Mg2BeBN3 (P63/mmc)

This crystal was derived from Mg2ZnBN3 (P63/mmc; itself a constructed crystal) by replacing Zn by Be.

Method
r2SCAN: meta-GGA DFT (our DFT code), gave the structure
HSE06: hybrid DFT (our DFT code), at the r2SCAN geometry
PBEsol: plane-wave DFT (Quantum ESPRESSO), relaxed for itself

Computing times, on virtual CPUs of a shared AMD EPYC server
Method | k-points | One run
r2SCAN (our DFT code) | 9×9×2 | 32 s on 1 CPU
r2SCAN (GPAW) | 9×9×2 | not given
PBEsol (Quantum ESPRESSO) | 9×9×2 | not given
rSCAN (VASP) | 9×9×2 | not given
mTASK (VASP) | 9×9×2 | not given
HSE06 (our DFT code) | 5×5×1 | 23 s on 1 CPU
One run is the wall time to compute the 14-atom cell from scratch, at fixed geometry with those k-points, plus any analysis of its bands, orbitals and charges, which differs between methods.

Structure
The crystal is hexagonal (P63/mmc). Its primitive cell in fractional coordinates:
a, b, c = 3.228, 3.228, 16.696 Å; α, β, γ = 90°, 90°, 120°
B 0 0 0
B 0 0 0.5
N 0.3333 0.6667 0.25
N 0.6667 0.3333 0.75
N 0 0 0.0796
N 0 0 0.9204
N 0 0 0.5796
N 0 0 0.4204
Mg 0.3333 0.6667 0.1249
Mg 0.6667 0.3333 0.8751
Mg 0.6667 0.3333 0.6249
Mg 0.3333 0.6667 0.3751
Be 0 0 0.25
Be 0 0 0.75

Mg has 4 N at 2.01 to 2.09 Å; Be has 3 N at 1.86 Å.

Stability
At 0 K, the machine-learned potential SevenNet-0 finds no imaginary vibration in a supercell of 56 atoms.

Properties
Band gap (eV): r2SCAN gives 3.54, HSE06 gives 4.27, PBEsol gives 2.94
Formation energy (eV/atom): r2SCAN gives −0.979, PBEsol gives −0.882
Volume per atom (Å³): r2SCAN gives 10.76, PBEsol gives 10.76
Harmonic-mean electron mass (m_e): r2SCAN gives 0.358, PBEsol gives 0.354
Harmonic-mean hole mass (m_e): r2SCAN gives 1.09, PBEsol gives 1.17

In r2SCAN the gap is direct; the valence edge is mainly N p.